Relaxed structures from a DFT study of a Si dangling bond (backed by two Ge and one O) near the interface of HfO2/SiO2 on Si0.75Ge0.25(001) strained to Si

They can include metastable forms and reference structures, such as a clean host or a free molecule. Learned potentials proposed many of the starting structures, and made any amorphous part.

A reaction's end (ClGe22H5Hf33O131Si100), relaxed in r2SCAN:
292
Lattice="10.8885 0 0 0 10.8885 0 1.0626 -0.3853 38.1647" pbc="T T T"
O 2.851 2.717 0.079
Si 4.033 3.836 0.241
O 8.582 7.824 0.181
Si 9.477 9.189 0.214
Si 1.576 1.734 0.326
Si 1.903 6.943 0.342
Si 3.908 9.362 0.256
Si 7.246 6.925 0.39
Si 7.503 1.825 0.513
Si 9.133 3.58 0.521
Ge 5.592 8.197 1.504
Ge 2.756 0.031 1.583
Si 8.482 -0.003 1.597
Si 5.654 2.744 1.635
Si 0.221 8.101 1.563
Si 3.039 5.444 1.672
Ge 0.054 2.731 1.771
Ge 8.242 5.34 1.801
Si 4.261 1.339 2.95
Ge 6.978 9.588 2.944
Ge 1.531 4.167 3.034
Si 9.766 6.754 2.995
Si 1.495 9.477 3.02
Si 4.34 6.815 3.052
Si 9.736 1.244 3.151
Si 6.874 4.037 3.185
Si 5.587 0.006 4.375
Ge 2.906 2.696 4.382
Si 8.328 2.66 4.438
Ge 8.354 8.136 4.351
Si 2.916 8.164 4.374
Si 0.171 5.475 4.456
Si 5.611 5.467 4.508
Si 0.218 10.813 4.483
Si 1.556 1.331 5.818
Si 6.951 1.327 5.763
Si 4.228 4.09 5.787
Si 9.709 4.056 5.791
Si 1.552 6.823 5.758
Si 7.007 6.804 5.832
Si 4.268 9.517 5.781
Si 9.697 9.492 5.781
Ge 5.589 2.698 7.14
Si 2.941 0.01 7.174
Ge 8.326 -0.029 7.156
Si 11.073 2.701 7.174
Si 8.382 5.443 7.173
Ge 2.877 5.453 7.176
Ge 11.046 8.122 7.165
Si 5.633 8.167 7.182
Si 9.71 1.342 8.538
Ge 6.974 4.093 8.546
Ge 1.542 9.538 8.548
Si 4.27 1.349 8.586
Si 1.517 4.076 8.562
Si 4.29 6.792 8.557
Si 9.702 6.771 8.598
Si 6.983 9.506 8.58
Si 5.665 0.007 9.94
Si 11.014 -0.025 9.919
Si 2.927 2.767 9.909
Ge 8.334 2.676 9.957
Si 5.609 5.442 9.952
Si 11.07 5.423 9.957
Ge 2.936 8.15 9.963
Si 8.342 8.155 9.952
Si 1.531 1.37 11.141
Si 9.677 4.089 11.294
Si 1.538 6.782 11.336
Si 6.964 6.802 11.297
Si 4.347 9.54 11.294
Si 6.978 1.319 11.405
Si 4.288 4.088 11.366
Si 9.674 9.517 11.362
Ge 2.935 0.082 12.52
Ge 11.035 2.635 12.553
Ge 8.311 5.45 12.706
Si 2.956 5.51 12.711
Si 11.076 8.157 12.692
Si 8.316 -0.047 12.806
Si 5.64 2.708 12.773
Ge 5.66 8.169 12.753
Ge 1.543 4.048 13.892
Si 1.623 9.573 13.89
Si 4.266 1.307 14.086
Si 9.748 1.296 14.076
Si 9.723 6.825 14.087
Si 6.962 4.078 14.175
Si 4.216 6.889 14.193
Ge 7.014 9.5 14.357
Si 2.623 2.482 15.24
Si 10.9 5.189 15.24
Si 0.527 0.157 15.314
Si 8.693 2.946 15.332
Si 3.239 8.747 15.365
Si 5.035 10.394 15.411
Si 5.819 5.739 15.457
Si 8.235 7.811 15.634
O 1.55 1.358 15.756
O 9.799 4.079 15.811
O 7.046 6.728 15.899
H 0.783 5.8 16.343
O 3.058 3.288 16.582
O 8.165 2.172 16.674
O 11.171 10.229 16.723
H 5.274 -0.062 16.819
O 2.458 8.631 16.839
O 5.091 5.4 16.878
O 8.885 8.056 17.129
Si 1.26 9.346 17.694
O 6.476 3.555 18.047
Si 2.589 3.362 18.127
Si 7.852 2.709 18.168
O 1.064 3.957 18.239
O 10.021 5.891 18.166
Si 5.305 4.646 18.282
Si 9.774 7.48 18.367
O 11.206 8.231 18.392
O 2.681 1.882 18.744
O 9.224 3.448 18.664
O 3.822 4.2 18.802
Si 10.499 4.473 18.813
O 1.946 10.247 18.851
O 7.429 1.502 19.133
O 5.938 5.575 19.451
Si 2.059 0.743 19.689
O 8.992 7.724 19.797
O 0.561 1.274 20.054
O 6.661 10.069 20.146
Si 7.525 0.545 20.416
O 10.729 4.725 20.383
O 9.122 0.257 20.594
O 2.922 0.562 21.04
Si 6.386 5.189 20.961
Si 10.382 1.031 21.216
O 7.832 4.533 21.231
Si 9.196 7.987 21.388
Hf 5.998 8.798 21.477
O 5.287 4.155 21.595
O 6.385 6.66 21.668
O 10.369 8.95 21.737
O 7.075 1.208 21.811
O 3.253 5.755 21.821
Hf 9.715 4.461 21.988
O 4.145 8.23 22.035
O 10.025 2.415 22.061
O 9.326 6.579 22.245
O 7.859 8.57 22.219
O 2.856 3.139 22.325
Si 3.891 4.364 22.349
O 1.548 7.693 22.309
O 11.031 0.276 22.498
Si 3.013 7.184 22.526
O 5.39 10.278 22.74
Hf 3.15 1.03 22.947
O 11.291 4.812 23.301
Hf 0.691 9.233 23.28
Hf 7.583 6.636 23.492
O 2.582 9.953 23.45
Hf 6.58 0.847 23.699
O 4.906 1.958 23.744
O 1.589 1.81 23.886
O 3.841 4.6 24.007
O 6.471 5.007 23.977
Hf 10.434 1.537 24.118
O 8.86 4.863 24.111
O 8.409 1.981 24.167
O 3.347 7.208 24.201
O 5.879 7.616 24.194
Hf 1.846 3.826 24.325
Hf 4.437 9.194 24.286
O 11.46 7.83 24.817
Hf 10.43 6.033 24.888
O 8.73 7.455 24.945
O 10.637 10.6 24.895
Hf 5.041 5.924 25.139
O 6.219 10.146 25.056
O 3.717 0.336 25.215
Hf 7.503 3.607 25.171
O 11.002 3.073 25.413
O 1.381 5.481 25.618
O 6.582 1.672 25.707
Hf 4.544 2.199 25.877
O 2.718 3.009 26.05
O 5.587 4.013 26.092
Hf 2.154 7.32 26.161
O 3.716 8.772 26.187
O 6.701 6.274 26.479
O 3.76 6.029 26.659
O 8.601 9.774 26.68
O 9.793 5.999 26.763
Hf 6.815 -0.245 26.922
Hf 8.299 7.591 26.94
Hf 10.521 10.419 26.948
O 1.459 0.776 27.007
O 1.284 9.124 27.023
O 8 3.761 27.062
Hf 3.023 10.474 27.061
O 9.928 1.453 27.189
Hf 0.944 2.717 27.308
O 4.696 0.889 27.51
O 6.498 8.816 27.725
Hf 6.515 4.921 28.051
O 1.939 6.904 28.219
O 9.98 7.955 28.169
O 7.272 1.135 28.352
O 10.397 3.917 28.352
Hf 8.883 2.5 28.529
O 2.25 3.798 28.462
O 4.91 3.672 28.621
Hf 3.385 5.483 28.639
O 8.03 6.18 28.703
Hf 9.965 5.863 28.9
O 5.23 6.394 29.003
O 2.783 9.712 29.022
O 10.628 10.34 29.035
Hf 0.843 8.519 29.131
Hf 5.605 1.881 29.365
O 0.939 1.87 29.498
O 7.308 3.475 29.558
Hf 5.774 8.332 29.562
O 5.414 10.483 29.821
O 3.738 1.503 30.052
Hf 2.374 2.979 30.338
O 11.073 6.952 30.269
O 9.291 1.891 30.428
O 2.902 5.138 30.521
O 7.395 8.225 30.538
Hf 10.916 0.502 30.739
Hf 3.608 10.355 30.682
O 9.548 4.684 30.87
O 0.944 9.372 31.042
O 4.414 8.473 31.066
O 5.866 2.512 31.399
Hf 7.943 3.256 31.543
O 1.965 0.859 31.758
O 1.069 3.699 31.78
Si 10.595 4.519 32.08
Si 7.727 8.419 32.107
O 3.513 3.399 32.186
O 7.086 4.946 32.207
Hf 11.182 7.882 32.294
O 9.9 0.108 32.436
O 2.403 7.235 32.435
O 9.189 7.857 32.368
O 7.483 9.964 32.498
Hf 2.53 5.202 32.593
Si 4.836 2.631 32.663
O 7.823 1.725 32.79
O 11.254 5.823 32.757
O 6.519 7.604 32.924
O 3.237 9.856 32.876
Si 8.43 0.267 33.084
O 4.27 1.154 33.06
O 4.734 5.965 33.071
Si 2.765 0.494 33.152
O 9.778 3.6 33.179
Si 6.382 5.948 33.227
Hf 4.058 7.966 33.161
O 5.402 3.402 33.987
O 11.214 8.723 34.095
O 1.922 0.796 34.458
O 2.462 5.134 34.556
O 7.199 5.832 34.64
O 8.295 0.118 34.718
Si 10.018 3.474 34.838
O 3.414 7.536 34.996
O 11.522 2.908 35.201
O 8.808 2.582 35.386
O 9.691 4.962 35.358
O 9.249 7.494 35.393
O 3.483 2.558 35.483
Si 5.098 2.858 35.515
Si 10.79 8.105 35.514
O 6.218 1.667 35.578
Si 1.958 1.972 35.583
Si 8.504 6.053 35.59
Si 2.432 6.368 35.599
Si 7.81 1.341 35.664
O 11.805 6.897 35.822
H 8.256 8.81 36.427
Cl 5.221 9.901 36.571
O 5.418 3.807 36.805
O 10.859 9.136 36.79
O 1.839 1.276 37.039
O 2.776 5.78 37.081
O 7.905 5.938 37.09
O 8.084 0.902 37.19
H 7.838 10.074 37.187
O 8.001 9.127 37.302
H 10.652 3.648 37.356
O 3.917 7.807 38.062

A reaction's end (ClGe22H5Hf33O131Si100), relaxed in r2SCAN:
292
Lattice="10.8885 0 0 0 10.8885 0 1.0626 -0.3853 38.1647" pbc="T T T"
O 2.854 2.722 0.083
Si 4.054 3.827 0.235
O 8.296 8.105 0.165
Si 9.467 9.235 0.223
Si 1.595 1.718 0.308
Si 1.96 6.981 0.314
Si 7.209 6.932 0.421
Si 4.077 9.23 0.434
Si 7.527 1.803 0.497
Si 9.173 3.549 0.518
Ge 2.837 0.023 1.527
Si 0.231 8.094 1.52
Si 8.497 0.016 1.639
Si 5.685 2.741 1.618
Si 3.055 5.447 1.66
Ge 0.083 2.694 1.785
Ge 8.313 5.353 1.759
Ge 5.607 8.054 1.752
Si 4.305 1.332 2.943
Ge 1.558 4.151 3.024
Si 9.808 6.752 2.992
Si 1.531 9.472 2.973
Ge 7.026 9.573 3.002
Si 9.762 1.238 3.186
Si 6.921 4.049 3.153
Si 4.311 6.706 3.181
Si 5.611 -0.002 4.393
Ge 2.939 2.681 4.375
Si 8.35 2.667 4.441
Ge 8.408 8.12 4.379
Si 2.907 8.151 4.396
Si 0.202 5.459 4.454
Si 0.264 10.793 4.477
Si 5.653 5.397 4.562
Si 1.588 1.318 5.817
Si 6.978 1.323 5.771
Si 4.259 4.037 5.822
Si 9.733 4.051 5.797
Si 1.562 6.806 5.779
Si 7.039 6.787 5.845
Si 4.284 9.504 5.787
Si 9.752 9.475 5.797
Si 2.964 -0.003 7.184
Ge 8.361 -0.039 7.152
Si 0.211 2.688 7.174
Ge 5.617 2.661 7.176
Ge 2.908 5.434 7.18
Si 8.409 5.429 7.189
Ge 11.07 8.101 7.196
Si 5.657 8.152 7.185
Si 9.737 1.33 8.543
Si 4.29 1.321 8.61
Si 1.542 4.061 8.566
Ge 6.999 4.078 8.56
Si 4.316 6.777 8.563
Si 9.721 6.755 8.62
Ge 1.57 9.524 8.562
Si 7.011 9.495 8.578
Si 11.037 -0.038 9.928
Si 2.948 2.752 9.919
Si 5.692 -0.016 9.953
Ge 8.36 2.66 9.967
Si 5.632 5.428 9.962
Si 11.095 5.405 9.968
Ge 2.963 8.134 9.973
Si 8.36 8.143 9.962
Si 1.552 1.356 11.151
Si 9.7 4.074 11.304
Si 1.56 6.767 11.343
Si 6.983 6.79 11.307
Si 4.372 9.522 11.306
Si 7 1.305 11.413
Si 4.308 4.075 11.375
Si 9.694 9.505 11.369
Ge 2.958 0.069 12.527
Ge 11.054 2.62 12.563
Ge 8.332 5.437 12.712
Si 2.976 5.497 12.719
Si 11.096 8.143 12.697
Si 8.335 -0.061 12.815
Si 5.661 2.694 12.78
Ge 5.68 8.153 12.766
Ge 1.56 4.037 13.898
Si 1.642 9.56 13.894
Si 4.286 1.296 14.095
Si 9.764 1.283 14.084
Si 9.742 6.814 14.093
Si 6.979 4.067 14.181
Si 4.231 6.878 14.201
Ge 7.03 9.488 14.364
Si 2.638 2.471 15.247
Si 10.919 5.178 15.248
Si 0.542 0.144 15.317
Si 8.709 2.935 15.339
Si 3.253 8.736 15.375
Si 5.052 10.382 15.42
Si 5.833 5.728 15.462
Si 8.25 7.8 15.638
O 1.568 1.342 15.757
O 9.817 4.067 15.812
O 7.063 6.714 15.9
H 0.803 5.788 16.35
O 3.063 3.283 16.586
O 8.174 2.163 16.677
O 11.182 10.214 16.722
H 5.294 -0.075 16.827
O 2.47 8.621 16.845
O 5.095 5.395 16.877
O 8.898 8.054 17.129
Si 1.27 9.336 17.701
O 6.477 3.55 18.035
Si 2.591 3.357 18.133
Si 7.853 2.704 18.17
O 1.066 3.952 18.242
O 10.026 5.884 18.159
Si 5.308 4.639 18.282
Si 9.781 7.473 18.371
O 11.215 8.22 18.395
O 2.684 1.875 18.744
O 9.224 3.445 18.663
O 3.825 4.196 18.803
Si 10.5 4.469 18.817
O 1.952 10.243 18.853
O 7.422 1.499 19.131
O 5.942 5.568 19.448
Si 2.058 0.74 19.693
O 8.992 7.719 19.793
O 0.558 1.272 20.044
O 6.657 10.066 20.141
Si 7.52 0.542 20.416
O 10.725 4.728 20.384
O 9.118 0.26 20.587
O 2.918 0.561 21.042
Si 6.379 5.188 20.965
Si 10.379 1.034 21.21
O 7.824 4.531 21.232
Si 9.189 7.989 21.385
Hf 5.989 8.8 21.476
O 5.275 4.157 21.592
O 6.377 6.663 21.662
O 10.359 8.958 21.728
O 7.069 1.206 21.808
O 3.24 5.756 21.813
Hf 9.707 4.465 21.991
O 4.133 8.231 22.022
O 10.019 2.418 22.053
O 9.317 6.582 22.241
O 7.851 8.572 22.213
O 2.842 3.139 22.318
Si 3.877 4.364 22.345
O 1.537 7.697 22.297
O 11.033 0.283 22.491
Si 3.001 7.185 22.516
O 5.381 10.279 22.734
Hf 3.136 1.036 22.952
O 11.281 4.817 23.301
Hf 0.68 9.235 23.273
O 2.57 9.952 23.445
Hf 7.574 6.643 23.491
Hf 6.566 0.851 23.698
O 4.895 1.965 23.736
O 1.577 1.817 23.891
O 3.827 4.602 24.002
O 6.458 5.015 23.968
Hf 10.421 1.547 24.113
O 8.848 4.867 24.106
O 8.394 1.989 24.159
O 3.335 7.209 24.191
O 5.867 7.623 24.184
Hf 1.832 3.833 24.331
Hf 4.423 9.196 24.277
O 11.447 7.829 24.805
Hf 10.415 6.034 24.893
O 8.716 7.456 24.946
O 10.613 10.605 24.877
Hf 5.026 5.929 25.131
O 6.199 10.152 25.054
O 3.698 0.348 25.199
Hf 7.485 3.612 25.163
O 10.986 3.083 25.41
O 1.369 5.485 25.62
O 6.567 1.678 25.702
Hf 4.529 2.209 25.874
O 2.704 3.019 26.058
O 5.571 4.02 26.078
Hf 2.141 7.325 26.157
O 3.697 8.78 26.173
O 6.682 6.28 26.473
O 3.751 6.036 26.656
O 8.583 9.774 26.675
O 9.781 6.006 26.767
Hf 6.797 -0.247 26.921
Hf 8.281 7.591 26.943
Hf 10.5 10.435 26.931
O 1.435 0.786 26.99
O 1.256 9.129 27.006
Hf 2.999 10.483 27.042
O 7.975 3.771 27.055
O 9.9 1.468 27.17
Hf 0.927 2.729 27.317
O 4.667 0.897 27.5
O 6.478 8.817 27.72
Hf 6.49 4.93 28.047
O 1.929 6.915 28.211
O 9.95 7.95 28.183
O 7.247 1.142 28.342
O 10.368 3.928 28.355
Hf 8.854 2.512 28.511
O 2.22 3.819 28.476
O 4.889 3.673 28.603
Hf 3.365 5.491 28.64
O 8.01 6.173 28.699
Hf 9.947 5.87 28.916
O 5.213 6.406 29.005
O 2.77 9.698 28.994
O 10.595 10.352 29.004
Hf 0.814 8.527 29.116
Hf 5.578 1.882 29.356
O 0.914 1.89 29.464
O 7.279 3.479 29.557
Hf 5.762 8.342 29.566
O 5.391 10.495 29.797
O 3.71 1.512 30.053
O 11.089 6.953 30.265
O 9.264 1.9 30.411
Hf 2.342 2.99 30.359
O 2.928 5.135 30.533
O 7.411 8.227 30.49
Hf 3.575 10.361 30.65
Hf 10.877 0.527 30.705
O 9.518 4.706 30.89
O 0.911 9.412 31.003
O 4.442 8.519 31.105
O 5.836 2.489 31.398
Hf 7.92 3.258 31.538
O 1.88 0.98 31.727
O 1.048 3.756 31.773
Si 10.573 4.561 32.099
Si 7.763 8.416 32.058
O 3.489 3.402 32.23
O 7.042 4.911 32.239
O 9.228 7.874 32.318
Hf 11.223 7.922 32.301
O 9.927 0.15 32.446
O 7.526 9.971 32.419
O 2.399 7.275 32.451
Hf 2.526 5.262 32.596
Si 4.806 2.606 32.66
O 3.022 9.868 32.739
O 7.813 1.719 32.775
O 11.236 5.862 32.775
O 6.584 7.583 32.876
O 4.217 1.107 33.033
Si 8.441 0.267 33.058
Si 2.655 0.508 33.092
O 4.729 6.024 33.118
O 9.765 3.628 33.197
Si 6.38 5.966 33.235
Hf 4.094 8.059 33.213
H 5.168 -0.286 33.955
O 5.419 3.308 34.001
O 11.184 8.735 34.117
O 5.164 9.676 34.247
O 1.883 0.805 34.443
O 2.419 5.156 34.565
O 8.261 0.079 34.685
O 7.169 5.836 34.664
Si 9.976 3.467 34.852
O 3.372 7.572 35.018
H 5.576 9.611 35.13
O 11.49 2.903 35.223
O 8.764 2.549 35.361
O 9.637 4.934 35.422
O 9.225 7.48 35.414
O 3.478 2.525 35.491
Si 5.102 2.789 35.527
Si 10.739 8.118 35.528
O 6.187 1.549 35.639
Si 1.934 1.971 35.575
Si 8.469 6.061 35.619
Si 2.398 6.397 35.597
Si 7.818 1.27 35.683
O 11.778 6.93 35.88
O 5.445 3.76 36.796
O 10.808 9.172 36.799
O 1.841 1.263 37.034
Cl 6.37 9.339 36.977
O 2.796 5.81 37.074
O 7.862 5.949 37.127
O 8.187 0.845 37.184
H 10.716 3.603 37.359
O 4.013 7.831 38.032

A reaction's end (ClGe22H5Hf33O131Si100), relaxed in r2SCAN:
292
Lattice="10.8885 0 0 0 10.8885 0 1.0626 -0.3853 38.1647" pbc="T T T"
O 2.852 2.732 0.098
Si 4.046 3.846 0.214
O 8.294 8.118 0.17
Si 9.481 9.234 0.21
Si 1.592 1.726 0.31
Si 2.025 7.042 0.275
Si 7.207 6.941 0.412
Si 7.49 1.752 0.481
Si 9.143 3.52 0.477
Si 4.094 9.296 0.481
Si 0.266 8.115 1.494
Ge 2.814 0.046 1.566
Si 8.516 0.014 1.643
Si 5.678 2.75 1.604
Si 3.069 5.481 1.639
Ge 8.312 5.343 1.729
Ge 0.067 2.71 1.768
Ge 5.633 8.088 1.752
Si 4.306 1.352 2.951
Ge 1.556 4.179 2.995
Si 9.825 6.752 2.953
Si 1.52 9.484 2.991
Ge 7.046 9.59 3.018
Si 6.922 4.055 3.139
Si 9.764 1.259 3.184
Si 4.316 6.734 3.167
Si 5.616 0.015 4.395
Ge 2.934 2.709 4.363
Si 8.348 2.681 4.438
Si 0.204 5.473 4.44
Ge 8.429 8.119 4.365
Si 2.909 8.165 4.397
Si 5.657 5.415 4.544
Si 0.257 10.811 4.484
Si 1.591 1.339 5.811
Si 6.98 1.339 5.772
Si 4.258 4.06 5.81
Si 9.736 4.065 5.789
Si 1.562 6.817 5.774
Si 7.048 6.796 5.833
Si 4.288 9.518 5.785
Si 9.752 9.483 5.796
Si 2.966 0.014 7.178
Ge 8.36 -0.03 7.15
Si 0.211 2.703 7.169
Ge 5.614 2.68 7.169
Ge 2.908 5.449 7.176
Si 8.413 5.441 7.184
Ge 11.074 8.114 7.194
Si 5.663 8.163 7.176
Si 9.739 1.341 8.538
Si 4.291 1.337 8.605
Si 1.543 4.074 8.562
Ge 7 4.092 8.555
Si 4.319 6.791 8.557
Si 9.722 6.767 8.616
Ge 1.573 9.539 8.558
Si 7.01 9.505 8.575
Si 5.691 -0.003 9.948
Si 11.038 -0.026 9.924
Si 2.947 2.764 9.916
Ge 8.36 2.671 9.961
Si 5.633 5.441 9.958
Si 11.095 5.417 9.964
Ge 2.966 8.147 9.969
Si 8.36 8.154 9.959
Si 1.552 1.368 11.149
Si 9.7 4.084 11.3
Si 1.562 6.778 11.338
Si 6.983 6.802 11.305
Si 4.373 9.534 11.304
Si 7 1.315 11.409
Si 4.309 4.086 11.371
Si 9.695 9.516 11.366
Ge 2.958 0.08 12.524
Ge 11.053 2.63 12.561
Ge 8.331 5.446 12.71
Si 2.975 5.507 12.716
Si 11.096 8.152 12.694
Si 8.334 -0.052 12.812
Si 5.66 2.704 12.776
Ge 5.68 8.163 12.764
Ge 1.559 4.047 13.896
Si 1.642 9.57 13.89
Si 4.285 1.306 14.094
Si 9.762 1.292 14.081
Si 9.742 6.823 14.091
Si 6.978 4.076 14.179
Si 4.231 6.887 14.2
Ge 7.03 9.497 14.364
Si 2.636 2.48 15.247
Si 10.917 5.187 15.248
Si 0.54 0.15 15.314
Si 8.706 2.942 15.339
Si 3.251 8.745 15.373
Si 5.051 10.392 15.418
Si 5.831 5.734 15.463
Si 8.25 7.808 15.639
O 1.565 1.349 15.749
O 9.815 4.075 15.806
O 7.061 6.723 15.892
H 0.802 5.797 16.349
O 3.056 3.29 16.586
O 8.17 2.168 16.673
O 11.18 10.218 16.715
H 5.294 -0.065 16.824
O 2.466 8.626 16.839
O 5.097 5.399 16.878
O 8.896 8.057 17.128
Si 1.266 9.341 17.698
O 6.47 3.546 18.033
Si 2.585 3.363 18.135
Si 7.848 2.704 18.171
O 1.06 3.958 18.241
O 10.023 5.888 18.157
Si 5.306 4.641 18.285
Si 9.777 7.476 18.375
O 11.212 8.225 18.39
O 2.677 1.88 18.743
O 9.219 3.449 18.657
O 3.821 4.202 18.8
Si 10.494 4.473 18.821
O 1.95 10.25 18.845
O 7.422 1.494 19.126
O 5.943 5.567 19.449
Si 2.054 0.743 19.694
O 8.989 7.722 19.794
O 11.441 1.27 20.044
O 6.653 10.063 20.141
Si 7.516 0.538 20.416
O 10.718 4.729 20.387
O 9.115 0.258 20.587
O 2.916 0.56 21.039
Si 6.379 5.186 20.969
Si 10.375 1.031 21.213
O 7.822 4.524 21.229
Si 9.184 7.988 21.389
Hf 5.984 8.798 21.481
O 5.272 4.156 21.592
O 6.378 6.66 21.665
O 10.358 8.952 21.729
O 7.064 1.205 21.806
O 3.237 5.752 21.815
Hf 9.703 4.461 21.999
O 4.13 8.225 22.014
O 10.016 2.416 22.053
O 9.309 6.579 22.24
O 7.849 8.573 22.217
O 2.841 3.135 22.319
Si 3.875 4.361 22.348
O 1.534 7.692 22.301
O 11.028 0.278 22.491
Si 2.999 7.182 22.519
O 5.374 10.277 22.736
Hf 3.134 1.03 22.954
O 11.279 4.815 23.302
Hf 0.677 9.229 23.277
O 2.567 9.947 23.443
Hf 7.571 6.642 23.499
Hf 6.564 0.848 23.698
O 4.889 1.958 23.735
O 1.574 1.812 23.889
O 3.825 4.599 24.004
O 6.457 5.012 23.973
Hf 10.418 1.54 24.117
O 8.846 4.862 24.107
O 8.393 1.984 24.158
O 3.335 7.209 24.193
O 5.865 7.621 24.188
Hf 1.83 3.828 24.332
Hf 4.419 9.196 24.287
O 11.444 7.823 24.81
Hf 10.413 6.028 24.901
O 10.613 10.597 24.877
O 8.714 7.449 24.954
Hf 5.024 5.924 25.138
O 6.203 10.147 25.051
O 3.698 0.336 25.202
Hf 7.482 3.606 25.169
O 10.983 3.079 25.41
O 1.368 5.48 25.622
O 6.564 1.674 25.698
Hf 4.525 2.201 25.872
O 2.701 3.011 26.053
O 5.566 4.012 26.081
Hf 2.14 7.319 26.162
O 3.697 8.775 26.182
O 6.681 6.272 26.481
O 3.748 6.03 26.659
O 8.583 9.761 26.681
O 9.778 5.993 26.773
Hf 6.797 -0.258 26.921
Hf 10.501 10.428 26.934
O 1.438 0.779 26.994
Hf 8.279 7.582 26.954
O 1.259 9.123 27.013
O 7.973 3.761 27.059
Hf 2.999 10.474 27.06
O 9.898 1.46 27.165
Hf 0.923 2.72 27.319
O 4.667 0.893 27.498
O 6.467 8.812 27.72
Hf 6.49 4.923 28.057
O 1.93 6.91 28.211
O 9.95 7.934 28.189
O 7.245 1.135 28.334
O 10.363 3.918 28.362
Hf 8.852 2.497 28.517
O 2.222 3.803 28.469
O 4.886 3.68 28.616
Hf 3.365 5.481 28.646
O 8.01 6.161 28.712
Hf 9.946 5.856 28.922
O 5.209 6.403 29.017
O 2.77 9.704 29.016
O 10.595 10.34 28.999
Hf 0.813 8.515 29.121
Hf 5.574 1.872 29.352
O 0.892 1.887 29.467
O 7.281 3.469 29.556
Hf 5.758 8.345 29.575
O 5.393 10.5 29.798
O 3.699 1.516 30.038
O 11.089 6.931 30.265
O 9.242 1.869 30.416
Hf 2.326 2.983 30.357
O 2.864 5.139 30.522
O 7.43 8.25 30.461
Hf 10.875 0.507 30.711
Hf 3.587 10.369 30.675
O 9.521 4.659 30.93
O 0.884 9.391 31.006
O 4.451 8.526 31.123
O 5.855 2.443 31.39
Hf 7.915 3.23 31.543
O 1.866 0.945 31.717
O 1.052 3.71 31.818
Si 7.778 8.403 32.035
Si 10.576 4.516 32.14
O 3.53 3.435 32.179
O 7.019 4.875 32.241
O 9.234 7.841 32.303
Hf 11.226 7.888 32.293
O 2.395 7.252 32.433
O 7.562 9.956 32.414
O 9.942 0.154 32.463
Si 4.802 2.579 32.633
Hf 2.533 5.248 32.601
O 7.828 1.718 32.823
O 11.234 5.833 32.789
O 6.598 7.55 32.82
O 2.998 9.841 32.755
O 4.165 1.112 32.957
Si 8.453 0.256 33.069
Si 2.646 0.487 33.094
O 4.718 6.02 33.14
Si 6.37 5.955 33.218
Hf 4.074 8.057 33.237
O 9.769 3.597 33.257
O 5.41 3.272 33.985
O 11.185 8.689 34.12
O 1.864 0.804 34.438
O 2.381 5.109 34.576
Cl 5.335 9.731 34.636
O 8.306 0.065 34.702
O 7.151 5.825 34.656
Si 9.982 3.445 34.905
O 3.264 7.55 34.998
O 11.503 2.903 35.266
O 9.196 7.471 35.415
O 3.483 2.503 35.499
O 8.83 2.485 35.507
Si 5.101 2.787 35.514
O 9.594 4.907 35.463
Si 10.719 8.086 35.524
Si 1.941 1.954 35.576
Si 8.439 6.053 35.615
Si 2.339 6.362 35.589
Si 7.82 1.234 35.693
O 6.222 1.596 35.691
O 11.714 6.869 35.914
H 5.731 9.495 36.286
O 5.414 3.784 36.779
O 10.802 9.16 36.786
O 1.851 1.238 37.038
O 2.809 5.837 37.072
O 7.818 5.982 37.126
O 8.033 0.657 37.218
H 10.721 3.595 37.344
O 6.087 9.509 37.291
H 6.792 10.201 37.381
O 4.12 7.869 37.968
